Relaxed structures from a DFT study of CH2OH adsorbed on Mo(110) precovered with 7.1 F per nm²

They can include metastable forms and reference structures, such as a clean host or a free molecule. Learned potentials proposed many of the starting structures, and made any amorphous part.

A slab (CF8H3Mo64O), relaxed in rev-vdW-DF2 with the first 32 atoms held:
77
Lattice="10.9074 0 0 -3.6358 10.2836 0 0 0 22.5" pbc="T T F"
Mo 0 0 6
Mo 2.727 0 6
Mo 5.454 0 6
Mo 8.181 0 6
Mo -0.909 2.571 6
Mo 1.818 2.571 6
Mo 4.545 2.571 6
Mo 7.272 2.571 6
Mo -1.818 5.142 6
Mo 0.909 5.142 6
Mo 3.636 5.142 6
Mo 6.363 5.142 6
Mo -2.727 7.713 6
Mo 0 7.713 6
Mo 2.727 7.713 6
Mo 5.454 7.713 6
Mo 0.909 1.285 8.226
Mo 3.636 1.285 8.226
Mo 6.363 1.285 8.226
Mo 9.089 1.285 8.226
Mo 0 3.856 8.226
Mo 2.727 3.856 8.226
Mo 5.454 3.856 8.226
Mo 8.181 3.856 8.226
Mo -0.909 6.427 8.226
Mo 1.818 6.427 8.226
Mo 4.545 6.427 8.226
Mo 7.272 6.427 8.226
Mo -1.818 8.998 8.226
Mo 0.909 8.998 8.226
Mo 3.636 8.998 8.226
Mo 6.363 8.998 8.226
Mo 9.987 2.573 10.445
Mo 5.465 0.008 10.481
Mo 1.83 2.568 10.459
Mo 4.545 2.56 10.466
Mo 7.28 2.561 10.454
Mo 3.639 5.137 10.457
Mo 6.349 5.134 10.45
Mo -1.809 5.154 10.468
Mo 0.891 5.168 10.474
Mo -2.715 7.701 10.481
Mo 0.026 7.732 10.46
Mo 2.73 7.716 10.479
Mo 5.479 7.693 10.475
Mo -3.625 10.277 10.452
Mo -0.9 10.275 10.461
Mo 4.542 10.27 10.479
Mo 0.8 1.351 12.566
Mo 6.322 1.416 12.639
Mo 0.025 3.706 12.636
Mo 2.573 3.878 12.61
Mo 8.116 3.945 12.591
Mo 4.435 6.412 12.64
Mo 0.904 9.115 12.622
Mo 6.303 9.08 12.636
Mo 9.133 1.128 12.66
Mo 3.785 1.272 12.699
Mo 5.608 3.837 12.659
Mo 1.858 6.272 12.66
Mo 7.413 6.352 12.723
Mo -0.956 6.572 12.729
Mo 3.733 8.808 12.68
Mo -1.703 8.969 12.67
F 2.061 0.54 14.041
F 7.702 1.163 14.227
F 3.444 2.804 14.176
F 9.468 3.611 14.191
F 4.968 5.115 14.219
F 2.28 8.936 14.224
F 0.532 6.391 14.271
F 7.578 8.97 14.3
C -2.184 6.448 14.762
O 7.277 6.542 14.887
H 7.09 7.494 15.071
H -1.869 5.501 15.21
H -1.717 7.306 15.264

A slab (CF8H3Mo64O), relaxed in rev-vdW-DF2 with the first 32 atoms held:
77
Lattice="10.9074 0 0 -3.6358 10.2836 0 0 0 22.5" pbc="T T F"
Mo 0 0 6
Mo 2.727 0 6
Mo 5.454 0 6
Mo 8.181 0 6
Mo -0.909 2.571 6
Mo 1.818 2.571 6
Mo 4.545 2.571 6
Mo 7.272 2.571 6
Mo -1.818 5.142 6
Mo 0.909 5.142 6
Mo 3.636 5.142 6
Mo 6.363 5.142 6
Mo -2.727 7.713 6
Mo 0 7.713 6
Mo 2.727 7.713 6
Mo 5.454 7.713 6
Mo 0.909 1.285 8.226
Mo 3.636 1.285 8.226
Mo 6.363 1.285 8.226
Mo 9.089 1.285 8.226
Mo 0 3.856 8.226
Mo 2.727 3.856 8.226
Mo 5.454 3.856 8.226
Mo 8.181 3.856 8.226
Mo -0.909 6.427 8.226
Mo 1.818 6.427 8.226
Mo 4.545 6.427 8.226
Mo 7.272 6.427 8.226
Mo -1.818 8.998 8.226
Mo 0.909 8.998 8.226
Mo 3.636 8.998 8.226
Mo 6.363 8.998 8.226
Mo 7.289 2.585 10.429
Mo 3.638 5.133 10.439
Mo 6.365 5.149 10.447
Mo -0.013 7.684 10.443
Mo 0.017 0.008 10.466
Mo 2.74 0.001 10.502
Mo -0.905 2.575 10.462
Mo 1.854 2.558 10.474
Mo 4.553 2.564 10.461
Mo 0.899 5.145 10.464
Mo 9.086 5.141 10.469
Mo 2.711 7.717 10.482
Mo 5.436 7.733 10.507
Mo 8.15 7.736 10.482
Mo 1.813 10.26 10.464
Mo 4.553 10.27 10.471
Mo 6.363 1.243 12.484
Mo 9.236 1.324 12.629
Mo 0.89 1.432 12.63
Mo 5.468 3.728 12.605
Mo 0.173 3.857 12.65
Mo 2.676 3.967 12.608
Mo 1.992 6.425 12.648
Mo 4.487 6.47 12.587
Mo -1.799 8.841 12.646
Mo 7.977 3.844 12.656
Mo 7.298 6.258 12.65
Mo -1.089 6.422 12.651
Mo 0.795 8.999 12.664
Mo 6.335 9.192 12.745
Mo 3.655 1.117 12.793
Mo 3.71 9.086 12.75
F 3.992 3.288 14.142
F 8.641 2.582 14.24
F -0.511 5.098 14.209
F 5.9 6.57 14.189
F 1.208 7.481 14.238
F 2.14 1.139 14.292
F -3.109 9.036 14.265
O 6.289 0.098 14.44
F 4.967 9.087 14.429
C 4.798 0.084 14.59
H 4.514 0.986 15.156
H 0.895 9.49 15.2
H 6.803 0.203 15.271

A slab (CF8H3Mo64O), relaxed in rev-vdW-DF2 with the first 32 atoms held:
77
Lattice="10.9074 0 0 -3.6358 10.2836 0 0 0 22.5" pbc="T T F"
Mo 0 0 6
Mo 2.727 0 6
Mo 5.454 0 6
Mo 8.181 0 6
Mo -0.909 2.571 6
Mo 1.818 2.571 6
Mo 4.545 2.571 6
Mo 7.272 2.571 6
Mo -1.818 5.142 6
Mo 0.909 5.142 6
Mo 3.636 5.142 6
Mo 6.363 5.142 6
Mo -2.727 7.713 6
Mo 0 7.713 6
Mo 2.727 7.713 6
Mo 5.454 7.713 6
Mo 0.909 1.285 8.226
Mo 3.636 1.285 8.226
Mo 6.363 1.285 8.226
Mo 9.089 1.285 8.226
Mo 0 3.856 8.226
Mo 2.727 3.856 8.226
Mo 5.454 3.856 8.226
Mo 8.181 3.856 8.226
Mo -0.909 6.427 8.226
Mo 1.818 6.427 8.226
Mo 4.545 6.427 8.226
Mo 7.272 6.427 8.226
Mo -1.818 8.998 8.226
Mo 0.909 8.998 8.226
Mo 3.636 8.998 8.226
Mo 6.363 8.998 8.226
Mo 4.533 2.572 10.445
Mo 0.895 5.135 10.45
Mo 0.011 0.008 10.481
Mo 1.826 2.56 10.454
Mo 7.284 2.568 10.459
Mo 9.998 2.559 10.466
Mo -1.815 5.137 10.458
Mo 3.645 5.154 10.468
Mo 6.345 5.167 10.474
Mo -2.724 7.716 10.48
Mo 0.025 7.693 10.475
Mo 2.738 7.7 10.481
Mo 5.48 7.732 10.46
Mo -0.911 10.269 10.479
Mo 1.829 10.276 10.452
Mo 4.553 10.275 10.462
Mo 6.255 1.35 12.566
Mo 0.868 1.416 12.639
Mo 5.479 3.705 12.635
Mo 2.662 3.943 12.589
Mo 8.026 3.878 12.61
Mo -1.019 6.412 12.64
Mo 0.85 9.08 12.636
Mo 6.357 9.114 12.622
Mo 3.679 1.128 12.66
Mo 9.239 1.272 12.7
Mo 0.154 3.837 12.658
Mo 7.312 6.271 12.66
Mo 1.96 6.351 12.723
Mo 4.499 6.572 12.728
Mo -1.721 8.808 12.68
Mo 3.749 8.968 12.67
F 7.517 0.539 14.04
F 2.247 1.16 14.226
F 8.895 2.803 14.177
F 4.014 3.603 14.189
F -0.487 5.112 14.218
F 7.734 8.934 14.224
F 5.985 6.392 14.271
F 2.125 8.971 14.302
C 3.26 6.432 14.761
O 1.815 6.545 14.887
H 1.638 7.5 15.069
H 3.566 5.483 15.209
H 3.738 7.285 15.26

A slab (CF8H3Mo64O), relaxed in rev-vdW-DF2 with the first 32 atoms held:
77
Lattice="10.9074 0 0 -3.6358 10.2836 0 0 0 22.5" pbc="T T F"
Mo 0 0 6
Mo 2.727 0 6
Mo 5.454 0 6
Mo 8.181 0 6
Mo -0.909 2.571 6
Mo 1.818 2.571 6
Mo 4.545 2.571 6
Mo 7.272 2.571 6
Mo -1.818 5.142 6
Mo 0.909 5.142 6
Mo 3.636 5.142 6
Mo 6.363 5.142 6
Mo -2.727 7.713 6
Mo 0 7.713 6
Mo 2.727 7.713 6
Mo 5.454 7.713 6
Mo 0.909 1.285 8.226
Mo 3.636 1.285 8.226
Mo 6.363 1.285 8.226
Mo 9.089 1.285 8.226
Mo 0 3.856 8.226
Mo 2.727 3.856 8.226
Mo 5.454 3.856 8.226
Mo 8.181 3.856 8.226
Mo -0.909 6.427 8.226
Mo 1.818 6.427 8.226
Mo 4.545 6.427 8.226
Mo 7.272 6.427 8.226
Mo -1.818 8.998 8.226
Mo 0.909 8.998 8.226
Mo 3.636 8.998 8.226
Mo 6.363 8.998 8.226
Mo 8.176 0.009 10.441
Mo 1.822 2.574 10.442
Mo -0.913 10.275 10.435
Mo 0.005 0 10.455
Mo -0.903 2.582 10.459
Mo 4.574 2.563 10.49
Mo 7.277 2.602 10.468
Mo -1.807 5.14 10.467
Mo 0.888 5.143 10.454
Mo 3.641 5.131 10.479
Mo 6.362 5.142 10.494
Mo 0.003 7.706 10.463
Mo 2.718 7.702 10.486
Mo 5.433 7.704 10.502
Mo 8.172 7.711 10.466
Mo 1.846 10.279 10.47
Mo 9.155 1.178 12.553
Mo 0.841 1.265 12.64
Mo 3.687 1.315 12.564
Mo 0.046 3.686 12.639
Mo 2.571 3.873 12.608
Mo 4.457 6.348 12.616
Mo -0.966 6.584 12.649
Mo -1.691 9.026 12.643
Mo 6.248 9.005 12.632
Mo 0.819 9.166 12.624
Mo 6.474 1.206 12.684
Mo 5.524 3.914 12.693
Mo 8.146 3.984 12.695
Mo 1.833 6.272 12.686
Mo 7.455 6.448 12.666
Mo 3.664 9.075 12.728
F 3.742 2.88 14.085
F 3.267 7.333 14.127
F 6.684 2.904 14.171
F 6.735 7.707 14.226
F -1.326 3.828 14.25
F 5.183 5.288 14.277
F 0.446 6.504 14.274
F -2.304 10.237 14.258
C 2.747 9.983 14.594
O 1.439 9.284 14.751
H 6.2 0.73 14.966
H 1.574 8.408 15.17
H 3.472 9.543 15.3

A slab (CF8H3Mo64O), relaxed in rev-vdW-DF2 with the first 32 atoms held:
77
Lattice="10.9074 0 0 -3.6358 10.2836 0 0 0 22.5" pbc="T T F"
Mo 0 0 6
Mo 2.727 0 6
Mo 5.454 0 6
Mo 8.181 0 6
Mo -0.909 2.571 6
Mo 1.818 2.571 6
Mo 4.545 2.571 6
Mo 7.272 2.571 6
Mo -1.818 5.142 6
Mo 0.909 5.142 6
Mo 3.636 5.142 6
Mo 6.363 5.142 6
Mo -2.727 7.713 6
Mo 0 7.713 6
Mo 2.727 7.713 6
Mo 5.454 7.713 6
Mo 0.909 1.285 8.226
Mo 3.636 1.285 8.226
Mo 6.363 1.285 8.226
Mo 9.089 1.285 8.226
Mo 0 3.856 8.226
Mo 2.727 3.856 8.226
Mo 5.454 3.856 8.226
Mo 8.181 3.856 8.226
Mo -0.909 6.427 8.226
Mo 1.818 6.427 8.226
Mo 4.545 6.427 8.226
Mo 7.272 6.427 8.226
Mo -1.818 8.998 8.226
Mo 0.909 8.998 8.226
Mo 3.636 8.998 8.226
Mo 6.363 8.998 8.226
Mo 4.545 2.576 10.445
Mo 0.008 0.001 10.499
Mo 2.727 -0.001 10.469
Mo -0.898 2.557 10.47
Mo 1.838 2.567 10.452
Mo 7.298 2.559 10.451
Mo -1.81 5.137 10.468
Mo 0.923 5.124 10.487
Mo 3.646 5.136 10.458
Mo 6.377 5.149 10.458
Mo 0.015 7.698 10.462
Mo 2.743 7.697 10.462
Mo 5.468 7.694 10.456
Mo 8.177 7.72 10.489
Mo 1.828 10.273 10.457
Mo 4.553 10.274 10.471
Mo 3.74 1.205 12.647
Mo 6.315 1.287 12.587
Mo 0.108 3.743 12.637
Mo 5.516 3.72 12.594
Mo 8.119 3.904 12.613
Mo -0.941 6.441 12.593
Mo 4.535 6.478 12.638
Mo 0.88 9.006 12.6
Mo 6.33 9.047 12.631
Mo 0.901 1.35 12.652
Mo 9.142 1.286 12.657
Mo 2.784 3.848 12.651
Mo 7.338 6.263 12.724
Mo 2.001 6.41 12.662
Mo -1.625 8.884 12.672
Mo 3.782 8.901 12.662
F 7.457 0.376 14.112
F 2.137 0.502 14.139
F 9.276 3.047 14.149
F 0.31 5.559 14.066
F 7.638 8.169 14.056
F 10.344 0.399 14.159
F 1.98 8.143 14.164
F 5.795 6.136 14.282
C 3.989 3.126 14.465
H 3.889 2.128 14.933
H 4.927 3.57 14.875
O 2.82 3.895 14.911
H 3.104 4.806 15.14

A slab (F8Mo64), relaxed in rev-vdW-DF2 with the first 32 atoms held:
72
Lattice="10.9074 0 0 -3.6358 10.2836 0 0 0 22.5" pbc="T T F"
Mo 0 0 6
Mo 2.727 0 6
Mo 5.454 0 6
Mo 8.181 0 6
Mo -0.909 2.571 6
Mo 1.818 2.571 6
Mo 4.545 2.571 6
Mo 7.272 2.571 6
Mo -1.818 5.142 6
Mo 0.909 5.142 6
Mo 3.636 5.142 6
Mo 6.363 5.142 6
Mo -2.727 7.713 6
Mo 0 7.713 6
Mo 2.727 7.713 6
Mo 5.454 7.713 6
Mo 0.909 1.285 8.226
Mo 3.636 1.285 8.226
Mo 6.363 1.285 8.226
Mo 9.089 1.285 8.226
Mo 0 3.856 8.226
Mo 2.727 3.856 8.226
Mo 5.454 3.856 8.226
Mo 8.181 3.856 8.226
Mo -0.909 6.427 8.226
Mo 1.818 6.427 8.226
Mo 4.545 6.427 8.226
Mo 7.272 6.427 8.226
Mo -1.818 8.998 8.226
Mo 0.909 8.998 8.226
Mo 3.636 8.998 8.226
Mo 6.363 8.998 8.226
Mo 8.173 0.008 10.437
Mo 1.826 2.573 10.445
Mo -0.913 10.279 10.445
Mo 1.834 10.278 10.444
Mo 0.007 0.004 10.45
Mo -0.904 2.581 10.464
Mo 4.565 2.566 10.494
Mo 7.266 2.588 10.487
Mo -1.809 5.135 10.47
Mo 0.892 5.15 10.464
Mo 3.647 5.131 10.491
Mo 6.353 5.148 10.496
Mo -0.004 7.703 10.461
Mo 2.732 7.701 10.48
Mo 5.438 7.709 10.501
Mo 8.169 7.713 10.451
Mo 9.148 1.149 12.56
Mo 6.476 1.221 12.649
Mo 0.835 1.276 12.638
Mo 3.715 1.285 12.585
Mo 0.052 3.676 12.647
Mo 2.574 3.867 12.611
Mo 7.433 6.442 12.642
Mo -0.969 6.614 12.643
Mo -1.723 9.028 12.632
Mo 6.286 9 12.605
Mo 0.864 9.142 12.556
Mo 5.527 3.925 12.717
Mo 8.132 3.987 12.69
Mo 1.853 6.282 12.698
Mo 4.458 6.353 12.661
Mo 3.567 9.056 12.654
F 3.751 2.854 14.073
F 3.309 7.479 14.133
F 6.654 2.786 14.166
F -1.334 3.85 14.234
F 0.426 6.483 14.236
F 6.551 7.611 14.184
F 5.088 5.226 14.314
F -2.276 10.278 14.257
